Relaxed structures from a DFT study of interstitial La at the Frank partial of interstitial type in Si (Fd-3m)

They can include metastable forms and reference structures, such as a clean host or a free molecule. Learned potentials proposed many of the starting structures, and made any amorphous part.

The defect in the dipole's cell (LaSi624, charge +1), relaxed in r2SCAN:
625
Lattice="20.0514 -20.3168 -0.0005 20.2121 20.3168 -0.0013 0 0 15.3992" pbc="T T T"
Si 25.354 -12.414 0.019
Si 18.64 -9.773 0.016
Si 14.13 -9.143 0.001
Si 20.886 -9.037 0.037
Si 14.14 -6.757 0.041
Si 25.524 6.89 -0.001
Si 18.798 9.016 0.037
Si 21.042 9.777 0.014
Si 14.342 12.376 0.015
Si 25.367 -10.075 0.056
Si 27.654 -9.558 0.1
Si 27.651 -7.182 0.113
Si 20.901 -6.692 0.077
Si 29.929 -6.65 0.111
Si 23.176 -6.031 0.097
Si 16.375 -5.896 0.066
Si 29.958 -4.279 0.129
Si 23.201 -3.668 0.136
Si 16.387 -3.518 0.117
Si 11.803 -2.807 0.119
Si 18.665 -2.743 0.127
Si 21.034 2.749 0.126
Si 23.306 3.545 0.112
Si 16.453 3.595 0.138
Si 23.321 5.934 0.059
Si 16.497 5.97 0.098
Si 9.778 6.544 0.131
Si 18.773 6.665 0.076
Si 12.044 7.118 0.117
Si 12.044 9.494 0.099
Si 14.325 10.034 0.055
Si 25.478 -3.009 0.162
Si 18.719 -0.371 0.194
Si 20.996 0.374 0.196
Si 14.168 2.883 0.166
Si 9.757 4.151 0.176
Si 25.418 -0.619 0.276
Si 14.179 0.466 0.279
Si 11.917 -0.297 0.426
Si 27.709 -0.218 0.424
Si 8.297 -1.333 1.471
Si 31.58 1.305 1.481
Si 6.01 -1.133 1.595
Si 33.827 1.104 1.634
Si 35.878 -1.981 1.735
Si 33.769 -1.163 1.661
Si 5.951 1.126 1.653
Si 3.84 1.953 1.739
Si 37.808 1.974 1.736
Si 22.084 18.355 1.732
Si 19.743 -19.15 1.752
Si 17.555 -16.002 1.837
Si 6.384 -4.751 1.84
Si 8.504 -3.625 1.84
Si 31.216 3.708 1.823
Si 33.339 4.812 1.842
Si 22.126 16.017 1.835
Si 19.935 19.157 1.752
Si 24.114 -16.066 1.87
Si 19.75 -15.213 1.855
Si 26.44 -13.266 1.944
Si 13.088 -13.173 1.864
Si 19.746 -12.884 1.897
Si 15.277 -12.222 1.887
Si 21.981 -12.165 1.919
Si 15.276 -9.864 1.925
Si 10.818 -9.534 1.888
Si 17.504 -9.02 1.946
Si 10.858 -7.164 1.885
Si 33.343 -4.772 1.893
Si 35.635 -4.276 1.869
Si 6.36 4.729 1.898
Si 26.676 6.262 1.947
Si 28.852 7.306 1.873
Si 22.19 9.045 1.943
Si 28.885 9.667 1.883
Si 24.408 9.928 1.921
Si 17.707 12.146 1.918
Si 24.422 12.279 1.885
Si 19.937 12.884 1.896
Si 13.259 13.222 1.941
Si 26.61 13.243 1.864
Si 19.935 15.215 1.854
Si 28.741 -10.467 2.03
Si 21.997 -9.834 1.961
Si 24.274 -9.224 1.985
Si 31.012 -7.546 2.038
Si 24.286 -6.869 2.021
Si 17.519 -6.658 1.988
Si 26.569 -6.279 2.049
Si 12.984 -6.018 1.97
Si 19.781 -5.892 2.007
Si 12.971 -3.586 2.035
Si 19.813 -3.525 2.049
Si 15.233 -2.737 2.05
Si 24.464 2.768 2.043
Si 19.882 3.528 2.047
Si 26.616 3.901 2.001
Si 19.914 5.893 2.004
Si 13.111 6.189 2.046
Si 22.171 6.683 1.983
Si 15.39 6.814 2.02
Si 8.694 7.474 2.041
Si 15.413 9.176 1.984
Si 17.685 9.811 1.959
Si 10.961 10.401 2.029
Si 26.588 -3.888 2.084
Si 28.912 -3.43 2.112
Si 22.103 -2.804 2.067
Si 22.143 -0.414 2.129
Si 17.576 0.417 2.124
La 28.87 1.739 2.143
Si 17.597 2.792 2.066
Si 10.793 3.147 2.135
Si 13.073 3.786 2.082
Si 15.31 -0.344 2.177
Si 24.424 0.336 2.19
Si 10.879 0.713 2.426
Si 28.832 -1.145 2.608
Si 8.826 -0.067 3.335
Si 30.924 -0.077 3.341
Si 5.032 -1.919 3.542
Si 32.614 -1.669 3.602
Si 2.876 -1.155 3.647
Si 7.151 1.594 3.572
Si 34.685 1.945 3.601
Si 20.754 -18.347 3.682
Si 36.844 -1.156 3.669
Si 2.841 1.155 3.663
Si 36.831 1.158 3.664
Si 18.932 18.349 3.684
Si 20.826 -16.007 3.776
Si 23.043 -15.273 3.798
Si 16.468 -15.227 3.768
Si 23.073 -12.962 3.842
Si 16.43 -12.907 3.811
Si 18.642 -12.108 3.827
Si 11.972 -10.174 3.818
Si 7.569 -7.67 3.798
Si 9.708 -6.521 3.804
Si 5.179 -4.206 3.757
Si 9.727 -4.135 3.789
Si 32.254 -3.946 3.819
Si 7.444 3.875 3.82
Si 34.511 4.234 3.767
Si 29.971 4.377 3.802
Si 30.028 6.716 3.795
Si 32.162 7.796 3.797
Si 27.734 10.288 3.82
Si 21.048 12.117 3.825
Si 16.618 12.943 3.843
Si 23.255 12.941 3.808
Si 16.649 15.256 3.802
Si 23.221 15.258 3.766
Si 18.86 16.007 3.776
Si 25.354 -12.414 3.871
Si 25.368 -10.075 3.91
Si 18.642 -9.769 3.869
Si 14.132 -9.138 3.855
Si 20.889 -9.032 3.889
Si 14.142 -6.753 3.893
Si 20.908 -6.685 3.929
Si 16.376 -5.894 3.918
Si 23.322 5.933 3.912
Si 16.497 5.971 3.948
Si 18.773 6.666 3.927
Si 25.53 6.877 3.908
Si 18.798 9.016 3.887
Si 25.558 9.253 3.863
Si 21.042 9.777 3.866
Si 14.325 10.036 3.908
Si 14.342 12.377 3.872
Si 27.655 -9.559 3.955
Si 27.655 -7.184 3.974
Si 29.935 -6.652 3.997
Si 23.184 -6.016 3.95
Si 23.219 -3.648 3.988
Si 16.387 -3.517 3.968
Si 25.497 -2.967 4.018
Si 11.802 -2.808 3.97
Si 18.665 -2.742 3.978
Si 18.717 -0.371 4.041
Si 20.993 0.374 4.041
Si 21.033 2.749 3.975
Si 14.168 2.884 4.016
Si 27.765 3.407 4.046
Si 23.306 3.545 3.962
Si 16.453 3.596 3.988
Si 9.757 4.151 4.026
Si 9.778 6.544 3.982
Si 12.045 7.118 3.968
Si 12.044 9.494 3.953
Si 29.952 -4.28 4.054
Si 25.51 -0.569 4.142
Si 14.179 0.466 4.129
Si 11.917 -0.298 4.276
Si 27.79 -0.008 4.37
Si 8.297 -1.332 5.322
Si 31.348 1.325 5.305
Si 6.009 -1.132 5.445
Si 33.752 -1.128 5.545
Si 5.95 1.127 5.502
Si 33.643 1.133 5.459
Si 19.752 -19.15 5.609
Si 35.858 -1.961 5.601
Si 3.839 1.953 5.589
Si 37.821 1.976 5.597
Si 22.084 18.357 5.582
Si 19.937 19.158 5.605
Si 24.115 -16.067 5.72
Si 17.557 -16 5.689
Si 19.752 -15.209 5.705
Si 13.081 -13.2 5.719
Si 19.751 -12.88 5.748
Si 15.265 -12.23 5.74
Si 10.811 -9.549 5.744
Si 10.856 -7.175 5.739
Si 6.383 -4.748 5.692
Si 35.627 -4.262 5.721
Si 8.503 -3.624 5.691
Si 31.164 3.648 5.663
Si 6.36 4.729 5.749
Si 33.291 4.784 5.688
Si 28.835 7.261 5.746
Si 28.882 9.634 5.745
Si 24.419 12.285 5.742
Si 19.936 12.885 5.747
Si 26.608 13.247 5.718
Si 19.936 15.215 5.705
Si 22.125 16.02 5.684
Si 26.441 -13.266 5.795
Si 21.986 -12.157 5.77
Si 15.273 -9.871 5.777
Si 22.005 -9.824 5.811
Si 24.282 -9.207 5.836
Si 17.502 -9.022 5.798
Si 17.518 -6.66 5.839
Si 12.981 -6.023 5.822
Si 33.337 -4.765 5.757
Si 22.171 6.68 5.836
Si 22.189 9.044 5.796
Si 15.413 9.175 5.835
Si 17.685 9.81 5.81
Si 24.403 9.936 5.786
Si 17.707 12.145 5.77
Si 13.258 13.227 5.801
Si 28.742 -10.469 5.884
Si 31.015 -7.553 5.907
Si 24.302 -6.847 5.872
Si 26.585 -6.242 5.899
Si 19.78 -5.891 5.858
Si 26.618 -3.838 5.934
Si 12.97 -3.59 5.886
Si 19.814 -3.526 5.899
Si 22.102 -2.801 5.916
Si 15.232 -2.739 5.9
Si 17.596 2.792 5.916
Si 24.439 2.752 5.899
Si 19.882 3.527 5.898
Si 13.072 3.785 5.931
Si 19.914 5.892 5.855
Si 13.112 6.188 5.896
Si 26.676 6.166 5.856
Si 15.389 6.813 5.87
Si 8.694 7.473 5.893
Si 10.963 10.396 5.888
Si 28.91 -3.253 6.012
Si 22.134 -0.418 5.972
Si 15.309 -0.346 6.026
Si 24.406 0.339 6.02
Si 17.576 0.416 5.973
Si 10.793 3.146 5.985
Si 26.625 3.759 6.011
Si 28.83 -0.853 6.35
Si 10.88 0.713 6.275
Si 8.827 -0.066 7.184
Si 30.854 0.056 7.192
Si 5.032 -1.916 7.393
Si 32.531 -1.605 7.448
Si 7.152 1.594 7.421
Si 34.631 1.932 7.404
Si 20.758 -18.345 7.537
Si 2.876 -1.153 7.498
Si 36.844 -1.149 7.525
Si 2.843 1.156 7.516
Si 36.791 1.164 7.497
Si 18.93 18.352 7.536
Si 20.827 -16.005 7.626
Si 23.044 -15.27 7.647
Si 16.457 -15.232 7.616
Si 7.57 -7.673 7.648
Si 5.177 -4.202 7.607
Si 9.728 -4.137 7.639
Si 29.959 4.175 7.626
Si 34.499 4.226 7.602
Si 29.988 6.572 7.646
Si 32.122 7.73 7.645
Si 16.646 15.261 7.649
Si 23.217 15.266 7.617
Si 18.857 16.01 7.625
Si 23.076 -12.959 7.691
Si 16.43 -12.909 7.659
Si 25.356 -12.409 7.72
Si 18.642 -12.105 7.676
Si 11.956 -10.221 7.666
Si 18.648 -9.764 7.718
Si 14.117 -9.161 7.703
Si 20.897 -9.02 7.739
Si 14.135 -6.769 7.742
Si 9.708 -6.523 7.654
Si 32.246 -3.897 7.67
Si 7.444 3.875 7.67
Si 18.796 9.016 7.738
Si 25.56 9.249 7.719
Si 21.039 9.777 7.716
Si 27.733 10.285 7.671
Si 21.046 12.118 7.676
Si 14.343 12.378 7.725
Si 16.617 12.947 7.692
Si 23.248 12.951 7.658
Si 25.371 -10.069 7.758
Si 27.657 -9.548 7.803
Si 27.657 -7.17 7.82
Si 20.922 -6.669 7.778
Si 29.928 -6.617 7.843
Si 23.201 -5.987 7.798
Si 16.37 -5.902 7.767
Si 23.244 -3.61 7.838
Si 16.384 -3.523 7.817
Si 11.802 -2.809 7.82
Si 18.662 -2.745 7.828
Si 21.028 2.746 7.829
Si 27.895 2.834 7.816
Si 23.299 3.537 7.822
Si 16.451 3.595 7.837
Si 23.32 5.926 7.766
Si 16.495 5.969 7.798
Si 9.779 6.542 7.832
Si 18.771 6.665 7.776
Si 25.529 6.871 7.771
Si 12.046 7.113 7.819
Si 12.047 9.487 7.805
Si 14.326 10.035 7.76
Si 29.945 -4.231 7.894
Si 25.531 -2.907 7.864
Si 18.715 -0.373 7.89
Si 20.991 0.371 7.889
Si 14.167 2.882 7.865
Si 9.758 4.15 7.876
Si 25.521 -0.48 7.979
Si 14.178 0.464 7.978
Si 11.916 -0.299 8.126
Si 27.781 0.279 8.135
Si 8.299 -1.331 9.171
Si 31.375 1.344 9.182
Si 6.012 -1.131 9.294
Si 33.663 1.139 9.313
Si 35.838 -1.956 9.445
Si 33.728 -1.124 9.377
Si 5.955 1.128 9.352
Si 3.845 1.954 9.438
Si 37.794 1.976 9.434
Si 22.082 18.361 9.433
Si 19.732 -19.147 9.451
Si 17.553 -15.999 9.535
Si 6.383 -4.747 9.541
Si 8.504 -3.623 9.54
Si 31.18 3.648 9.529
Si 33.298 4.783 9.537
Si 22.121 16.025 9.535
Si 19.934 19.161 9.455
Si 24.115 -16.065 9.569
Si 19.749 -15.208 9.553
Si 26.442 -13.265 9.643
Si 13.079 -13.206 9.564
Si 19.752 -12.878 9.596
Si 15.263 -12.231 9.586
Si 21.987 -12.154 9.618
Si 15.273 -9.874 9.624
Si 10.809 -9.562 9.589
Si 17.502 -9.022 9.645
Si 10.856 -7.184 9.586
Si 33.336 -4.75 9.596
Si 35.627 -4.258 9.569
Si 6.36 4.73 9.598
Si 28.835 7.23 9.579
Si 22.186 9.043 9.644
Si 28.885 9.611 9.585
Si 24.394 9.95 9.623
Si 17.706 12.147 9.619
Si 24.415 12.296 9.586
Si 19.935 12.886 9.596
Si 13.256 13.239 9.645
Si 26.607 13.249 9.564
Si 19.933 15.217 9.554
Si 28.743 -10.466 9.73
Si 22.009 -9.82 9.66
Si 24.285 -9.199 9.684
Si 31.013 -7.549 9.739
Si 24.308 -6.836 9.719
Si 17.519 -6.661 9.687
Si 26.59 -6.226 9.744
Si 12.979 -6.028 9.669
Si 19.782 -5.89 9.706
Si 12.968 -3.593 9.734
Si 19.814 -3.527 9.748
Si 15.229 -2.741 9.748
Si 24.466 2.746 9.746
Si 19.874 3.525 9.747
Si 26.723 3.621 9.727
Si 19.909 5.89 9.704
Si 26.71 6.076 9.662
Si 13.113 6.184 9.746
Si 22.166 6.677 9.684
Si 15.389 6.813 9.72
Si 8.695 7.475 9.741
Si 15.413 9.175 9.685
Si 17.684 9.812 9.659
Si 10.963 10.399 9.73
Si 26.625 -3.816 9.779
Si 28.904 -3.18 9.834
Si 22.103 -2.799 9.765
Si 22.127 -0.42 9.823
Si 17.573 0.414 9.822
Si 17.591 2.79 9.766
Si 10.793 3.145 9.835
Si 13.073 3.783 9.782
Si 15.307 -0.348 9.876
Si 24.393 0.345 9.875
Si 28.807 -0.725 10.148
Si 10.88 0.713 10.126
Si 8.827 -0.066 11.035
Si 30.852 0.078 11.055
Si 5.034 -1.915 11.241
Si 32.52 -1.597 11.294
Si 2.879 -1.153 11.346
Si 7.152 1.594 11.273
Si 34.636 1.935 11.262
Si 20.754 -18.344 11.376
Si 36.835 -1.149 11.367
Si 2.841 1.157 11.36
Si 36.793 1.164 11.351
Si 18.923 18.352 11.382
Si 20.825 -16.005 11.474
Si 23.043 -15.271 11.496
Si 16.46 -15.23 11.465
Si 23.075 -12.96 11.539
Si 16.43 -12.908 11.505
Si 18.643 -12.104 11.524
Si 11.956 -10.222 11.513
Si 9.708 -6.524 11.498
Si 5.176 -4.201 11.455
Si 9.728 -4.138 11.486
Si 32.252 -3.893 11.516
Si 7.444 3.876 11.52
Si 29.959 4.182 11.477
Si 34.503 4.229 11.453
Si 29.987 6.576 11.493
Si 32.123 7.731 11.49
Si 25.561 9.241 11.531
Si 27.735 10.279 11.505
Si 21.046 12.119 11.523
Si 27.783 12.64 11.489
Si 16.616 12.949 11.541
Si 23.247 12.955 11.504
Si 16.645 15.263 11.496
Si 23.216 15.269 11.465
Si 18.857 16.01 11.474
Si 25.356 -12.41 11.568
Si 25.371 -10.07 11.605
Si 18.648 -9.764 11.566
Si 27.657 -9.55 11.649
Si 14.117 -9.161 11.55
Si 20.897 -9.021 11.587
Si 14.134 -6.77 11.59
Si 20.921 -6.67 11.626
Si 23.2 -5.989 11.647
Si 16.369 -5.903 11.615
Si 23.32 5.922 11.609
Si 16.495 5.968 11.648
Si 18.77 6.665 11.626
Si 25.531 6.86 11.552
Si 18.795 9.016 11.586
Si 12.047 9.488 11.649
Si 21.038 9.778 11.564
Si 14.325 10.038 11.607
Si 14.341 12.382 11.569
Si 27.654 -7.172 11.662
Si 29.925 -6.618 11.664
Si 29.949 -4.232 11.694
Si 23.242 -3.612 11.687
Si 16.383 -3.524 11.666
Si 25.53 -2.911 11.714
Si 11.802 -2.809 11.669
Si 18.66 -2.747 11.675
Si 18.711 -0.375 11.74
Si 20.985 0.369 11.739
Si 21.027 2.744 11.672
Si 27.89 2.842 11.666
Si 14.166 2.882 11.717
Si 23.3 3.532 11.657
Si 16.451 3.594 11.689
Si 9.758 4.15 11.725
Si 9.779 6.543 11.68
Si 12.046 7.114 11.667
Si 25.516 -0.486 11.828
Si 14.179 0.464 11.829
Si 11.917 -0.299 11.976
Si 27.767 0.286 12.004
Si 8.297 -1.332 13.02
Si 6.01 -1.132 13.145
Si 31.362 1.358 13.054
Si 33.723 -1.125 13.222
Si 5.95 1.127 13.202
Si 33.651 1.138 13.163
Si 19.748 -19.149 13.297
Si 35.836 -1.955 13.291
Si 3.838 1.954 13.287
Si 37.816 1.978 13.275
Si 22.087 18.358 13.28
Si 19.94 19.159 13.297
Si 24.114 -16.066 13.418
Si 17.555 -15.999 13.383
Si 19.75 -15.209 13.404
Si 13.086 -13.195 13.41
Si 19.751 -12.88 13.445
Si 15.268 -12.228 13.432
Si 10.812 -9.551 13.434
Si 10.857 -7.176 13.433
Si 33.336 -4.753 13.443
Si 6.382 -4.748 13.387
Si 35.626 -4.258 13.417
Si 8.503 -3.624 13.388
Si 31.179 3.672 13.385
Si 6.36 4.729 13.447
Si 33.301 4.792 13.384
Si 28.84 7.256 13.42
Si 28.885 9.63 13.429
Si 24.418 12.288 13.425
Si 19.936 12.885 13.445
Si 26.608 13.248 13.407
Si 19.935 15.216 13.402
Si 22.124 16.021 13.386
Si 26.44 -13.266 13.492
Si 21.986 -12.158 13.467
Si 15.274 -9.87 13.471
Si 22.005 -9.825 13.508
Si 24.282 -9.208 13.531
Si 17.502 -9.022 13.493
Si 17.517 -6.661 13.535
Si 12.981 -6.024 13.518
Si 26.638 3.754 13.465
Si 26.681 6.163 13.473
Si 22.169 6.68 13.529
Si 22.188 9.044 13.489
Si 15.413 9.174 13.532
Si 17.684 9.81 13.508
Si 24.401 9.94 13.452
Si 17.707 12.145 13.466
Si 13.255 13.236 13.492
Si 28.742 -10.468 13.577
Si 31.012 -7.55 13.572
Si 24.301 -6.848 13.566
Si 26.585 -6.244 13.59
Si 19.779 -5.894 13.554
Si 26.623 -3.841 13.62
Si 12.97 -3.59 13.583
Si 19.809 -3.529 13.596
Si 28.928 -3.264 13.642
Si 22.097 -2.806 13.614
Si 15.232 -2.739 13.598
Si 24.445 2.749 13.593
Si 17.596 2.791 13.616
Si 19.882 3.527 13.595
Si 13.072 3.785 13.632
Si 19.913 5.891 13.552
Si 13.111 6.187 13.596
Si 15.389 6.813 13.569
Si 8.694 7.474 13.59
Si 10.962 10.398 13.572
Si 22.122 -0.423 13.673
Si 15.309 -0.346 13.727
Si 24.39 0.331 13.721
Si 17.577 0.415 13.675
Si 10.792 3.146 13.685
Si 28.848 -0.86 13.943
Si 10.879 0.713 13.975
Si 8.826 -0.067 14.884
Si 30.845 0.047 14.897
Si 5.032 -1.919 15.091
Si 32.531 -1.609 15.146
Si 7.15 1.594 15.121
Si 34.669 1.94 15.085
Si 20.754 -18.347 15.23
Si 2.877 -1.154 15.197
Si 36.85 -1.152 15.207
Si 2.841 1.155 15.213
Si 36.821 1.163 15.19
Si 18.935 18.349 15.226
Si 20.826 -16.007 15.324
Si 23.043 -15.273 15.346
Si 16.465 -15.231 15.317
Si 7.569 -7.667 15.338
Si 9.708 -6.52 15.347
Si 5.179 -4.206 15.305
Si 9.727 -4.135 15.336
Si 34.507 4.229 15.295
Si 29.972 4.314 15.312
Si 30.025 6.674 15.345
Si 32.154 7.781 15.336
Si 16.648 15.256 15.341
Si 23.221 15.258 15.315
Si 18.859 16.008 15.323
Si 23.073 -12.962 15.39
Si 16.428 -12.909 15.354
Si 18.64 -12.111 15.374
Si 11.969 -10.184 15.363
Si 32.257 -3.907 15.37
Si 27.797 3.256 15.394
Si 7.444 3.875 15.369
Si 25.556 9.262 15.379
Si 27.734 10.293 15.351
Si 21.048 12.117 15.373
Si 16.618 12.943 15.388
Si 23.255 12.941 15.354
